Relaxed structures: P-3m1 Ta2C(01-11) on Pm-3m RuAl(100)

3 cells of Ta2C(01-11) on 6 of RuAl(100), with [11-2-3] along [010]; the film is strained by +3.7% and −1.9% in the plane and −0.5% along its normal. The learned potential PET-MAD placed the film on the substrate, for up to three pairs of terminations. DFT then relaxed up to 6 Å on each side of the interface, with the rest of the substrate held and the rest of the film rigid, and the same atoms of each slab alone.

The interface (24 Al, 15 C, 24 Ru and 30 Ta atoms), relaxed in r2SCAN+rVV10:
93
Lattice="-5.9573 0 0 -2.9786 -8.9359 0 0 0 35.84" pbc="T T F"
Al -7.446 -7.445 7.088
Al -4.467 -7.445 7.088
Al -4.467 -4.467 7.088
Al -1.488 -4.467 7.088
Al -4.467 -1.488 7.088
Al -1.488 -1.488 7.088
Ru -5.957 -5.959 8.354
Ru -2.978 -5.959 8.354
Ru -5.957 -2.98 8.354
Ru -2.978 -2.98 8.354
Ru -5.957 -0.002 8.354
Ru -2.978 -0.002 8.354
Al -7.445 -7.447 9.912
Al -4.467 -7.447 9.912
Al -7.445 -4.468 9.912
Al -4.467 -4.468 9.912
Al -4.467 -1.49 9.912
Al -1.488 -1.49 9.912
Ru -5.957 -5.958 11.361
Ru -2.978 -5.958 11.361
Ru -5.957 -2.979 11.361
Ru -2.978 -2.979 11.361
Ru -2.978 0 11.361
Ru 0 0 11.361
Al -4.464 -7.436 12.848
Al -4.469 -4.484 12.849
Al -7.453 -7.433 12.854
Al -7.446 -4.476 12.86
Al -4.472 -1.478 12.85
Al -1.492 -1.497 12.854
Ru -5.951 -8.92 14.339
Ru -2.989 -8.922 14.33
Ru -5.941 -2.992 14.337
Ru -3.014 -2.976 14.346
Ru -5.938 -5.977 14.373
Ru -2.992 -5.946 14.371
Al -1.488 -4.432 15.734
Al -1.45 -1.496 15.737
Al -7.477 -7.51 15.775
Al -4.53 -1.475 15.819
Al -4.4 -7.418 15.88
Al -4.511 -4.493 15.895
Ru -6.078 -6.081 17.318
Ru -6.104 -2.952 17.335
Ru -3.071 -2.935 17.317
Ru -2.841 -0.119 17.287
Ru -8.882 -8.912 17.392
Ru -2.812 -5.835 17.381
Ta -4.434 -1.772 19.133
Ta -6.544 -7.841 19.248
C -7.368 -5.878 19.181
Ta -5.247 -4.728 19.18
C -8.456 -8.858 19.416
C -6.324 -2.911 19.412
Ta -1.424 -1.054 19.442
Ta -3.517 -7 19.513
Ta -2.283 -3.979 19.481
Ta -8.213 -8.928 21.537
Ta -7.184 -5.943 21.477
Ta -6.182 -2.964 21.533
C -3.193 -6.993 21.681
C -2.177 -4.014 21.683
C -1.224 -1.044 21.667
Ta -3.171 -2.092 21.836
Ta -5.181 -8.059 21.859
Ta -4.136 -5.064 21.852
Ta -2.965 -7.051 23.85
Ta -1.972 -4.073 23.85
Ta -0.98 -1.094 23.85
C -4.934 -8.108 24.028
C -3.941 -5.13 24.028
C -2.948 -2.151 24.028
Ta -5.907 -6.188 24.209
Ta -4.914 -3.209 24.209
Ta -3.921 -0.23 24.209
Ta -4.738 -8.207 26.216
Ta -3.745 -5.228 26.216
Ta -2.752 -2.249 26.216
C -5.695 -6.247 26.388
C -4.702 -3.269 26.388
C -3.709 -0.29 26.388
Ta -7.638 -7.272 26.487
Ta -6.645 -4.293 26.487
Ta -5.652 -1.315 26.487
Ta -5.608 -6.27 28.501
Ta -4.615 -3.291 28.501
Ta -3.622 -0.312 28.501
Ta -3.412 -8.318 28.74
Ta -2.419 -5.339 28.74
Ta -1.427 -2.361 28.74
C -7.498 -7.285 28.801
C -6.505 -4.307 28.801
C -5.513 -1.328 28.801

The strained slab of P-3m1 Ta2C(01-11) alone (15 C and 30 Ta atoms), relaxed in r2SCAN+rVV10:
45
Lattice="-5.9573 0 0 -2.9786 -8.9359 0 0 0 23.04" pbc="T T F"
C -7.421 -5.97 6.7
C -6.428 -2.992 6.7
C -5.435 -0.013 6.7
Ta -6.509 -7.907 6.793
Ta -5.516 -4.929 6.793
Ta -4.524 -1.95 6.793
Ta -3.35 -7.009 7.035
Ta -2.357 -4.031 7.035
Ta -1.364 -1.052 7.035
Ta -7.218 -5.99 9.025
Ta -6.225 -3.012 9.025
Ta -5.232 -0.033 9.025
C -3.223 -7.038 9.173
C -2.23 -4.059 9.173
C -1.237 -1.081 9.173
Ta -5.186 -8.074 9.352
Ta -4.194 -5.095 9.352
Ta -3.201 -2.117 9.352
Ta -2.999 -7.09 11.341
Ta -2.006 -4.111 11.341
Ta -1.013 -1.132 11.341
C -4.967 -8.146 11.519
C -3.974 -5.168 11.519
C -2.982 -2.189 11.519
Ta -5.941 -6.226 11.701
Ta -4.948 -3.247 11.701
Ta -3.955 -0.269 11.701
Ta -4.771 -8.245 13.707
Ta -3.778 -5.266 13.707
Ta -2.785 -2.288 13.707
C -5.728 -6.285 13.879
C -4.735 -3.307 13.879
C -3.743 -0.328 13.879
Ta -7.671 -7.31 13.978
Ta -6.678 -4.332 13.978
Ta -5.685 -1.353 13.978
Ta -5.642 -6.308 15.992
Ta -4.649 -3.329 15.992
Ta -3.656 -0.351 15.992
Ta -3.446 -8.356 16.231
Ta -2.453 -5.378 16.231
Ta -1.46 -2.399 16.231
C -7.532 -7.324 16.293
C -6.539 -4.345 16.293
C -5.546 -1.366 16.293
